Relaxed structures from a DFT study of an O vacancy near the interface of amorphous Al2O3 on amorphous In3GaZn2O8

They can include metastable forms and reference structures, such as a clean host or a free molecule. Learned potentials proposed many of the starting structures, and made any amorphous part.

A periodic cell (Al52Ga10In30O157Zn20, charge +2), relaxed in r2SCAN:
269
Lattice="11 0 0 0 11 0 0 0 26.1985" pbc="T T T"
O 0.353 10.07 0.21
O 7.538 9.475 0.262
In 8.239 3.526 0.441
O 5.525 7.15 0.62
In 2.567 3.741 0.66
Zn 6.96 0.25 0.835
Zn 3.607 0.348 0.801
O 9.236 5.197 1.004
Ga 5.729 5.268 1.065
In 3.458 7.447 1.108
In 9.399 9.11 1.099
O 5.992 3.194 1.173
O 1.312 7.726 1.157
O 3.857 5.21 1.44
In 0.111 6.01 1.438
Zn 0.059 2.421 1.625
O 9.192 2.245 1.737
O 3.281 9.666 1.736
O 3.302 2.043 1.938
Zn 1.347 9.724 1.96
O 1.042 3.985 2.281
O 5.856 0.119 2.444
O 9.462 7.493 2.421
O 0.873 0.801 2.572
O 8.863 10.533 2.58
Zn 8.474 5.737 2.717
In 5.343 2.125 2.816
O 6.542 5.633 2.758
O 3.952 7.254 3.171
Zn 4.125 5.179 3.436
Ga 10.337 0.107 3.515
Ga 2.344 1.542 3.492
Zn 8.883 2.741 3.559
O 0.589 6.515 3.634
O 0.254 9.448 3.631
In 4.303 9.455 3.563
O 7.179 1.966 3.965
O 9.457 4.52 4.022
Ga 10.213 7.742 4.127
O 4.713 3.518 4.24
O 6.174 8.921 4.195
In 7.271 10.702 4.155
O 3.544 0.36 4.284
In 0.657 4.44 4.336
Zn 2.335 7.12 4.301
O 10.081 1.519 4.626
In 6.423 6.89 4.561
O 1.782 2.575 4.922
O 2.665 5.288 4.852
O 8.552 7.135 5.023
O 2.989 8.711 5.228
Zn 1.216 9.485 5.35
O 8.847 10.181 5.58
In 6.33 2.868 5.651
O 6.863 4.985 5.672
O 10.863 8.117 5.907
O 6.312 0.471 5.989
Zn 4.287 0.486 6.057
In 8.968 5.027 6.061
In 3.164 3.867 6.191
O 0.115 4.828 6.339
O 5.217 6.974 6.299
In 9.186 1.061 6.473
Zn 1.2 1.567 6.539
O 4.521 2.353 6.643
O 8.18 2.961 6.752
In 8.876 8.425 6.832
O 1.347 10.642 6.833
Zn 0.407 6.578 7.063
In 3.897 8.266 7.133
Zn 5.895 5.491 7.298
O 10.684 1.733 7.679
O 9.389 6.467 7.664
O 4.281 10.33 7.688
O 2.139 2.826 7.793
O 1.808 7.777 7.87
O 7.201 8.764 8.046
In 6.425 10.758 8.001
O 4.197 4.705 8.056
Ga 0.987 9.501 8.195
O 8.32 0.593 8.357
In 4.019 2.546 8.719
O 10.208 9.258 8.776
In 7.8 2.786 8.852
O 6.874 4.821 8.889
O 5.936 1.712 8.954
In 0.425 2.978 9.138
Zn 8.687 5.594 9.244
O 4.354 7.99 9.259
O 9.503 3.84 9.662
Zn 2.392 7.523 9.806
O 1.833 9.709 9.835
In 3.935 10.15 9.886
In 9.385 0.105 10.036
In 4.885 5.245 9.979
In 6.592 8.198 9.969
O 6.047 10.237 10.211
O 3.152 1.167 10.278
Ga 10.158 8.11 10.289
O 8.549 7.2 10.413
O 1.874 3.742 10.492
O 0.58 7.012 10.522
O 10.896 1.41 10.551
O 4.715 3.324 10.733
Zn 6.057 1.619 10.933
O 8.03 1.635 10.863
Zn 1.383 0.28 10.969
O 3.21 6.196 11.126
O 6.058 6.481 11.13
Ga 3.13 2.675 11.438
O 9.867 9.56 11.481
In 1.296 5.41 11.687
In 9.326 2.858 11.874
O 3.831 9.418 11.907
Zn 7.954 6.341 12.129
O 10.774 4.167 12.328
In 4.538 7.403 12.298
O 7.928 4.477 12.54
O 5.34 1.182 12.647
O 6.304 8.531 12.619
Zn 5.582 10.306 12.67
O 1.718 0.253 12.855
O 2.746 2.862 13.182
Ga 9.899 9.031 13.258
O 10.29 1.654 13.483
O 8.73 7.585 13.488
In 2.485 9.459 13.495
Ga 1.196 1.726 13.844
O 0.884 5.822 13.804
O 0.603 8.567 13.835
O 3.395 7.536 13.957
Al 10.868 4.398 14.051
Ga 5.883 1.99 14.182
O 5.585 3.835 14.182
Al 7.473 4.209 14.22
O 7.682 2.41 14.441
Zn 3.679 3.992 14.455
In 7.08 8.465 14.54
O 6.348 10.436 14.629
O 9.426 10 14.795
O 0.91 3.293 14.852
O 9.377 4.608 14.941
Al 0.728 7.15 14.892
In 9.195 1.149 15.193
O 7.192 5.692 15.306
O 2.912 9.393 15.574
O 1.607 1.025 15.683
O 3.966 5.678 15.847
O 10.191 7.277 15.831
Al 3.576 7.598 15.782
Al 8.894 6.027 15.913
O 5.532 7.648 15.914
O 5.25 1.544 15.951
O 1.875 6.853 16.163
Al 9.716 8.975 16.238
Al 6.195 0.048 16.251
Al 5.684 5.804 16.338
O 2.992 3.401 16.382
Al 1.832 10.466 16.37
Al 1.147 2.632 16.51
O 8.036 8.417 16.558
O 10.344 2.116 16.72
Al 2.345 5.165 16.68
O 7.863 0.406 16.773
O 0.248 9.754 16.948
Al 4.562 2.809 17.031
O 0.63 4.354 17.143
O 5.713 4.15 17.221
O 5.502 9.845 17.333
Al 9.763 3.632 17.423
O 8.851 5.191 17.492
Al 6.485 8.248 17.452
O 3.715 7.889 17.785
O 8.046 2.91 17.881
O 6.551 6.398 17.934
O 2.689 10.61 17.981
Al 7.238 4.481 18.102
Al 7.918 1.234 18.334
Al 4.076 9.515 18.29
O 2.525 5.363 18.43
O 4.182 2.006 18.547
O 1.415 2.361 18.476
Al 0.628 9.639 18.703
Al 2.648 7.039 18.906
Al 2.587 1.14 19.008
Al 1.043 4.455 19.028
O 6.472 0.616 19.162
O 10.281 3.518 19.198
O 1.278 8.098 19.152
O 6.762 8.552 19.212
O 10.034 9.13 19.321
O 9.344 0.883 19.355
Al 10.892 1.825 19.472
O 10.995 5.825 19.467
O 0.847 0.171 19.581
Al 7.154 6.825 19.675
O 7.481 4.777 19.856
Al 5.126 1.564 20.04
Al 9.393 5.077 19.981
O 8.861 6.844 20.05
Al 10.578 7.482 19.956
O 4.454 9.448 20.082
Al 6.336 10.003 20.28
Al 9.409 10.402 20.337
O 3.379 6.834 20.497
O 3.336 0.945 20.583
O 1.833 4.271 20.795
O 5.879 6.406 20.851
O 5.942 2.851 21.003
O 7.908 10.233 21.1
O 0.498 1.924 21.184
Al 6.108 4.66 21.332
Al 4.77 7.772 21.274
O 5.559 0.377 21.4
Al 0.939 0.215 21.56
O 9.801 4.663 21.639
Al 2.907 5.5 21.553
O 2.047 9.836 21.577
Al 3.782 10.464 21.57
O 0.077 7.489 21.654
O 10.372 10.462 21.783
O 6.092 8.814 21.913
Al 1.364 3.122 22.073
O 4.328 4.603 22.155
Al 6.503 1.676 22.369
Al 1.657 8.182 22.398
Al 0.058 5.786 22.536
O 3.599 8.297 22.576
O 8.168 2.295 22.72
O 1.847 6.304 22.719
Al 7.458 9.582 22.678
O 7.153 4.877 22.834
O 2.758 2.491 23.016
Al 8.789 4.116 22.996
O 0.602 4.065 23.309
O 3.962 10.943 23.341
O 1.036 0.518 23.427
Al 4.135 3.475 23.527
O 8.886 8.884 23.475
Al 10.344 9.962 23.461
O 6.954 0.084 23.576
O 5.569 2.44 23.704
O 9.77 5.891 23.782
Al 2.664 0.949 23.911
O 0.7 8.842 23.866
O 4.94 6.401 24.065
Al 4.101 7.885 24.213
Al 8.588 1.569 24.308
Al 6.499 5.755 24.253
Al 9.177 7.371 24.448
Al 5.375 10.792 24.407
O 9.825 0.318 24.574
O 9.332 3.368 24.616
O 5.35 9.074 24.816
O 7.489 7.105 24.869
Al 0.068 3.85 24.965
O 3.987 3.406 25.312
O 2.766 8.026 25.334
Al 0.535 0.603 25.359
O 2.347 0.643 25.576
Al 5.673 2.604 25.605
O 6.558 4.591 25.584
Al 0.98 8.414 25.633
O 7.458 1.79 25.669
O 10.216 7.794 25.795
O 5.175 0.779 25.861
O 0.434 2.328 25.859
Al 6.506 8.213 25.861
O 1.014 4.952 25.966

A periodic cell (Al52Ga10In30O157Zn20, charge +2), relaxed in r2SCAN:
269
Lattice="11 0 0 0 11 0 0 0 26.1985" pbc="T T T"
O 0.34 10.069 0.204
O 7.532 9.479 0.257
In 8.229 3.53 0.436
O 5.515 7.156 0.606
In 2.561 3.753 0.657
Zn 6.949 0.255 0.823
Zn 3.596 0.356 0.796
O 9.231 5.201 0.994
Ga 5.725 5.277 1.056
In 3.45 7.458 1.103
O 1.305 7.73 1.149
In 9.392 9.108 1.096
O 5.986 3.204 1.166
O 3.852 5.222 1.432
In 0.107 6.011 1.435
Zn 0.056 2.424 1.622
O 9.188 2.252 1.729
O 3.276 9.675 1.733
O 3.301 2.052 1.928
Zn 1.341 9.725 1.954
O 1.035 3.996 2.272
O 5.857 0.131 2.436
O 9.469 7.493 2.419
O 0.873 0.802 2.563
O 8.871 10.533 2.578
O 6.544 5.648 2.746
Zn 8.477 5.738 2.712
In 5.342 2.133 2.81
O 3.948 7.271 3.163
Zn 4.135 5.201 3.426
Ga 10.343 0.104 3.518
Ga 2.346 1.542 3.479
Zn 8.893 2.75 3.553
O 0.599 6.524 3.632
O 0.265 9.45 3.635
In 4.306 9.465 3.56
O 7.185 1.976 3.952
O 9.467 4.53 4.02
Ga 10.224 7.748 4.127
In 7.283 10.711 4.147
O 4.724 3.539 4.225
O 6.188 8.932 4.159
O 3.555 0.373 4.281
In 0.67 4.451 4.334
Zn 2.342 7.134 4.308
O 10.085 1.526 4.616
In 6.446 6.912 4.551
O 2.677 5.301 4.843
O 1.79 2.586 4.9
O 8.569 7.154 5.027
O 3.005 8.721 5.239
Zn 1.227 9.488 5.361
In 6.352 2.896 5.63
O 8.87 10.187 5.576
O 6.882 5.009 5.651
O 10.883 8.119 5.91
O 6.337 0.467 5.981
Zn 4.316 0.507 6.05
In 8.986 5.043 6.061
In 3.189 3.87 6.167
O 0.134 4.841 6.342
O 5.256 7.025 6.298
In 9.196 1.07 6.469
Zn 1.222 1.567 6.517
O 4.564 2.373 6.625
O 8.19 2.975 6.741
In 8.902 8.439 6.843
O 1.34 10.649 6.84
Zn 0.43 6.592 7.072
In 3.92 8.293 7.149
Zn 5.912 5.518 7.273
O 10.699 1.783 7.639
O 2.179 2.806 7.75
O 9.411 6.48 7.663
O 4.296 10.365 7.691
O 1.823 7.799 7.902
O 4.217 4.738 8.024
In 6.448 10.778 8
O 7.241 8.796 8.072
Ga 1.01 9.529 8.225
O 8.356 0.603 8.363
In 4.046 2.583 8.701
In 7.799 2.797 8.839
O 10.246 9.255 8.824
O 5.95 1.715 8.932
O 6.898 4.854 8.863
In 0.432 3.017 9.092
Zn 8.703 5.621 9.245
O 4.393 8.041 9.269
O 9.493 3.851 9.654
Zn 2.4 7.509 9.818
In 4.939 5.308 9.942
O 1.862 9.789 9.852
In 3.957 10.187 9.891
In 6.648 8.252 10.003
In 9.4 0.104 10.062
O 6.062 10.286 10.233
O 1.896 3.797 10.348
Ga 10.236 8.1 10.344
O 3.205 1.251 10.351
O 8.604 7.218 10.426
O 10.901 1.443 10.539
O 4.798 3.372 10.66
O 0.65 7.012 10.652
Zn 6.049 1.634 10.932
O 8.023 1.64 10.861
Zn 1.446 0.401 10.954
O 3.288 6.245 11.081
O 6.118 6.518 11.136
Ga 3.178 2.858 11.404
O 9.896 9.568 11.514
In 9.327 2.893 11.812
In 1.461 5.324 11.794
O 3.84 9.472 11.931
Zn 7.992 6.348 12.124
O 10.818 4.109 12.335
In 4.573 7.454 12.27
O 7.981 4.491 12.559
O 6.323 8.602 12.614
O 5.286 1.265 12.669
Zn 5.574 10.375 12.706
O 1.83 0.372 12.867
O 2.796 3.828 12.878
Ga 9.889 9.039 13.283
O 10.093 1.444 13.441
O 8.734 7.587 13.506
In 2.484 9.467 13.484
Ga 0.87 1.469 13.936
O 0.842 5.817 13.872
O 3.417 7.519 13.94
O 0.607 8.606 13.888
Al 10.887 4.364 14.05
Ga 5.843 2.074 14.2
O 5.649 3.922 14.197
Al 7.516 4.228 14.237
Zn 3.812 4.432 14.302
O 7.644 2.434 14.492
In 7.09 8.485 14.546
O 6.338 10.452 14.64
O 0.898 3.127 14.724
O 9.4 9.972 14.838
Al 0.712 7.16 14.924
O 9.402 4.569 14.98
In 9.064 1.107 15.234
O 7.227 5.714 15.324
O 2.923 9.386 15.562
O 1.524 0.941 15.706
Al 3.587 7.61 15.775
O 5.2 1.565 15.939
O 3.986 5.696 15.855
Al 8.915 6.006 15.937
O 10.185 7.268 15.869
O 5.537 7.658 15.912
O 1.892 6.858 16.164
Al 6.129 0.063 16.254
Al 9.7 8.956 16.279
O 2.939 3.41 16.367
Al 5.714 5.819 16.35
Al 1.817 10.402 16.396
Al 1.146 2.618 16.461
O 8.022 8.43 16.586
O 10.318 2.101 16.675
Al 2.332 5.151 16.662
O 7.793 0.392 16.806
Al 4.507 2.837 17.008
O 0.241 9.706 16.974
O 0.605 4.337 17.066
O 5.693 4.157 17.218
O 5.466 9.848 17.338
Al 9.742 3.611 17.386
O 8.838 5.175 17.514
Al 6.472 8.263 17.46
O 3.708 7.88 17.788
O 8.025 2.893 17.872
O 6.542 6.405 17.94
O 2.673 10.592 17.991
Al 7.219 4.46 18.109
Al 4.059 9.503 18.312
Al 7.879 1.228 18.356
O 2.496 5.348 18.411
O 4.156 2.014 18.533
O 1.389 2.362 18.46
Al 0.618 9.627 18.728
Al 2.634 7.022 18.898
Al 2.567 1.144 18.996
Al 1.023 4.431 19.002
O 6.436 0.611 19.176
O 10.268 3.506 19.166
O 1.268 8.084 19.161
O 6.742 8.558 19.22
O 10.02 9.121 19.332
O 9.32 0.875 19.353
O 10.98 5.812 19.439
Al 10.871 1.817 19.463
O 0.827 0.172 19.576
Al 7.139 6.827 19.674
O 7.462 4.763 19.855
Al 10.564 7.465 19.949
Al 5.093 1.565 20.04
Al 9.377 5.065 19.954
O 8.847 6.833 20.035
O 4.434 9.439 20.094
Al 6.311 10.003 20.296
Al 9.388 10.396 20.34
O 3.372 6.82 20.486
O 3.316 0.94 20.571
O 1.816 4.264 20.781
O 5.868 6.403 20.849
O 5.921 2.846 20.997
O 7.887 10.238 21.105
O 0.476 1.924 21.176
Al 6.094 4.655 21.327
Al 4.756 7.764 21.275
O 5.53 0.375 21.407
Al 2.89 5.491 21.543
Al 0.919 0.218 21.56
O 9.788 4.657 21.618
O 0.059 7.479 21.645
O 2.022 9.835 21.568
Al 3.758 10.46 21.572
O 10.353 10.462 21.782
O 6.078 8.809 21.917
Al 1.346 3.121 22.063
O 4.312 4.598 22.148
Al 6.487 1.674 22.365
Al 1.638 8.178 22.391
Al 0.043 5.779 22.523
O 3.579 8.3 22.568
O 8.152 2.295 22.712
O 1.832 6.3 22.707
Al 7.441 9.581 22.684
O 7.14 4.876 22.826
O 2.74 2.491 23.009
Al 8.778 4.12 22.984
O 0.585 4.065 23.299
O 3.937 10.941 23.343
O 1.018 0.518 23.423
Al 4.119 3.473 23.52
O 8.874 8.885 23.473
Al 10.33 9.964 23.462
O 6.936 0.085 23.573
O 5.553 2.439 23.698
O 9.75 5.888 23.765
Al 2.644 0.952 23.911
O 0.684 8.839 23.858
O 4.931 6.41 24.044
Al 6.487 5.76 24.242
Al 4.089 7.892 24.205
Al 8.578 1.577 24.302
Al 9.166 7.369 24.441
Al 5.357 10.799 24.402
O 9.809 0.321 24.572
O 9.32 3.371 24.605
O 5.34 9.079 24.809
O 7.478 7.108 24.86
Al 0.056 3.851 24.959
O 3.974 3.411 25.305
O 2.755 8.031 25.326
Al 0.517 0.605 25.361
O 2.329 0.647 25.575
Al 5.662 2.612 25.599
O 6.545 4.595 25.572
Al 0.969 8.414 25.627
O 7.446 1.796 25.662
O 10.206 7.79 25.787
O 5.161 0.786 25.855
O 0.417 2.33 25.853
Al 6.498 8.219 25.852
O 1.005 4.956 25.954

A periodic cell (Al52Ga10In30O157Zn20, charge +1, net moment 1 μB), relaxed in r2SCAN:
269
Lattice="11 0 0 0 11 0 0 0 26.1985" pbc="T T T"
O 7.539 9.483 0.238
O 0.346 10.073 0.186
In 8.222 3.54 0.429
O 5.507 7.156 0.584
In 2.557 3.743 0.651
Zn 6.979 0.264 0.827
Zn 3.606 0.351 0.791
O 9.231 5.208 0.971
Ga 5.718 5.276 1.044
In 3.443 7.455 1.093
O 1.298 7.731 1.133
In 9.396 9.107 1.085
O 5.985 3.202 1.152
O 3.846 5.218 1.418
In 0.11 6.005 1.427
Zn 0.045 2.41 1.619
O 9.174 2.253 1.714
O 3.271 9.669 1.72
O 3.292 2.043 1.92
Zn 1.336 9.73 1.95
O 1.027 3.984 2.255
O 5.856 0.131 2.413
O 9.46 7.49 2.401
O 0.859 0.791 2.562
O 8.862 10.537 2.558
O 6.543 5.643 2.722
Zn 8.476 5.733 2.7
In 5.336 2.129 2.799
O 3.932 7.262 3.15
Zn 4.123 5.193 3.421
Ga 10.324 0.091 3.531
Ga 2.339 1.529 3.476
Zn 8.879 2.736 3.547
O 0.585 6.507 3.609
O 0.249 9.438 3.623
In 4.289 9.449 3.557
O 7.171 1.965 3.948
O 9.455 4.519 4.003
Ga 10.214 7.733 4.113
O 6.178 8.921 4.14
In 7.267 10.704 4.141
O 4.713 3.531 4.213
O 3.552 0.36 4.271
In 0.653 4.433 4.323
Zn 2.325 7.117 4.301
In 6.436 6.898 4.538
O 10.068 1.523 4.617
O 2.655 5.282 4.823
O 1.776 2.571 4.895
O 8.56 7.139 5.007
O 2.978 8.708 5.226
Zn 1.205 9.478 5.358
In 6.332 2.885 5.627
O 6.872 4.994 5.638
O 8.873 10.181 5.551
O 10.874 8.094 5.897
Zn 4.31 0.484 6.046
O 6.335 0.457 5.989
In 8.971 5.024 6.054
In 3.162 3.862 6.169
O 0.116 4.824 6.33
O 5.212 6.983 6.256
In 9.165 1.057 6.473
Zn 1.202 1.554 6.519
O 4.541 2.352 6.617
O 8.164 2.964 6.75
In 8.896 8.425 6.822
O 1.304 10.633 6.842
Zn 0.407 6.568 7.079
In 3.884 8.249 7.131
Zn 5.895 5.503 7.259
O 10.672 1.778 7.629
O 9.387 6.461 7.659
O 4.285 10.328 7.687
O 2.151 2.794 7.755
O 1.785 7.777 7.913
O 4.191 4.713 8
O 7.205 8.779 8.001
In 6.431 10.77 8.015
Ga 0.957 9.506 8.222
O 8.331 0.606 8.392
In 4.024 2.561 8.691
In 7.77 2.792 8.848
O 10.197 9.229 8.829
O 6.858 4.862 8.87
O 5.917 1.69 8.981
In 0.386 3.004 9.09
Zn 8.682 5.605 9.248
O 4.384 7.939 9.223
O 9.458 3.841 9.69
Zn 2.341 7.501 9.841
O 1.822 9.77 9.842
In 4.857 5.353 9.913
In 6.605 8.144 9.891
In 3.913 10.16 9.851
In 9.336 0.094 10.118
O 3.159 1.247 10.34
O 6.031 10.164 10.252
O 1.807 3.815 10.363
O 8.562 7.186 10.447
Ga 10.187 8.085 10.356
O 10.856 1.436 10.563
O 4.73 3.408 10.658
O 0.602 7.005 10.696
Zn 1.406 0.379 10.95
O 7.975 1.67 10.913
Zn 6.011 1.844 10.993
O 3.234 6.243 11.1
O 6.083 6.496 11.168
Ga 3.097 2.861 11.376
O 9.877 9.543 11.548
In 1.408 5.325 11.841
In 9.312 2.895 11.861
O 3.79 9.399 11.866
Zn 7.937 6.354 12.178
In 4.551 7.413 12.306
O 10.739 4.155 12.44
Zn 5.608 10.335 12.376
O 5.286 1.18 12.644
O 7.95 4.496 12.682
O 6.261 8.593 12.724
O 1.83 0.348 12.863
O 2.736 3.804 12.868
Ga 9.897 8.994 13.309
O 10.113 1.435 13.479
In 2.501 9.457 13.485
O 8.7 7.577 13.563
Ga 0.894 1.449 13.947
O 0.612 8.604 13.939
O 0.852 5.802 13.95
O 3.382 7.517 13.956
O 5.534 3.671 14.233
Al 7.273 4.116 14.243
Al 10.905 4.348 14.159
Ga 5.89 1.771 14.262
Zn 3.721 4.197 14.394
O 7.648 2.382 14.525
In 7.105 8.642 14.578
O 0.955 3.099 14.743
O 6.42 10.649 14.704
O 9.376 9.947 14.856
Al 0.723 7.16 14.98
In 9.098 1.094 15.276
O 9.577 4.485 15.322
O 7.222 5.559 15.38
O 2.966 9.386 15.573
O 1.572 0.927 15.714
O 3.995 5.687 15.846
Al 3.606 7.602 15.774
O 10.184 7.263 15.909
O 5.563 7.647 15.906
Al 8.895 6.006 15.996
O 5.231 1.527 16.068
O 1.913 6.879 16.216
O 2.989 3.401 16.349
Al 9.705 8.951 16.306
Al 6.201 0.076 16.386
Al 5.702 5.812 16.38
Al 1.847 10.387 16.399
Al 1.19 2.596 16.483
O 8.021 8.411 16.6
O 10.373 2.084 16.71
Al 2.369 5.162 16.672
O 7.887 0.353 16.889
O 0.26 9.706 16.97
Al 4.535 2.831 17.052
O 0.686 4.344 17.061
Al 9.781 3.696 17.215
O 5.679 4.168 17.279
O 5.49 9.819 17.365
Al 6.472 8.237 17.476
O 8.853 5.243 17.627
O 8.047 2.921 17.798
O 3.744 7.867 17.802
O 6.537 6.411 17.954
O 2.687 10.582 18.006
Al 7.234 4.463 18.118
Al 4.068 9.491 18.321
Al 7.917 1.285 18.379
O 2.543 5.342 18.424
O 1.427 2.366 18.451
O 4.145 2.027 18.574
Al 0.639 9.64 18.724
Al 2.646 7.021 18.898
Al 2.571 1.135 19.016
Al 1.042 4.441 18.985
O 10.294 3.538 19.097
O 6.447 0.645 19.157
O 1.292 8.103 19.161
O 6.758 8.555 19.233
O 10.035 9.142 19.322
O 9.33 0.92 19.389
Al 10.879 1.857 19.421
O 0.024 5.84 19.423
O 0.834 0.191 19.56
Al 7.155 6.826 19.685
O 7.458 4.76 19.865
Al 9.403 5.071 19.872
Al 10.575 7.48 19.938
O 8.866 6.84 20.021
Al 5.095 1.568 20.052
O 4.447 9.44 20.098
Al 6.323 10.007 20.29
Al 9.402 10.419 20.334
O 3.383 6.832 20.491
O 3.311 0.928 20.596
O 1.826 4.275 20.775
O 5.88 6.409 20.856
O 5.929 2.846 21.003
O 0.485 1.944 21.148
O 7.899 10.247 21.094
Al 6.11 4.656 21.317
Al 4.771 7.768 21.277
O 5.545 0.374 21.397
Al 0.929 0.238 21.542
Al 2.9 5.497 21.537
O 9.798 4.67 21.566
O 0.061 7.496 21.635
O 2.014 9.836 21.554
Al 3.756 10.439 21.581
O 10.364 10.479 21.774
O 6.092 8.813 21.917
Al 1.348 3.132 22.05
O 4.321 4.602 22.14
Al 6.502 1.674 22.364
Al 1.638 8.188 22.379
Al 0.041 5.788 22.486
O 3.588 8.333 22.558
O 8.166 2.302 22.698
O 1.835 6.312 22.692
Al 7.452 9.593 22.675
O 7.149 4.88 22.817
O 2.742 2.507 23.001
Al 8.799 4.144 22.953
O 0.575 4.074 23.281
O 3.944 10.952 23.338
O 1.03 0.535 23.406
Al 4.127 3.478 23.51
O 8.884 8.896 23.459
Al 10.339 9.976 23.45
O 6.939 0.091 23.561
O 5.559 2.441 23.69
O 9.739 5.897 23.722
O 0.692 8.852 23.846
Al 2.653 0.968 23.902
O 4.939 6.428 24.008
Al 6.489 5.766 24.227
Al 4.094 7.905 24.196
Al 8.601 1.606 24.293
Al 9.167 7.374 24.42
Al 5.365 10.806 24.397
O 9.819 0.335 24.556
O 9.326 3.388 24.587
O 7.479 7.116 24.846
O 5.341 9.088 24.804
Al 0.061 3.855 24.948
O 3.976 3.413 25.293
O 2.755 8.03 25.31
Al 0.526 0.61 25.351
O 2.336 0.656 25.565
O 7.455 1.804 25.645
Al 5.664 2.612 25.589
O 6.537 4.603 25.557
Al 0.969 8.417 25.614
O 5.166 0.793 25.846
O 0.416 2.333 25.842
O 10.208 7.794 25.763
Al 6.5 8.224 25.844
O 1.01 4.959 25.939
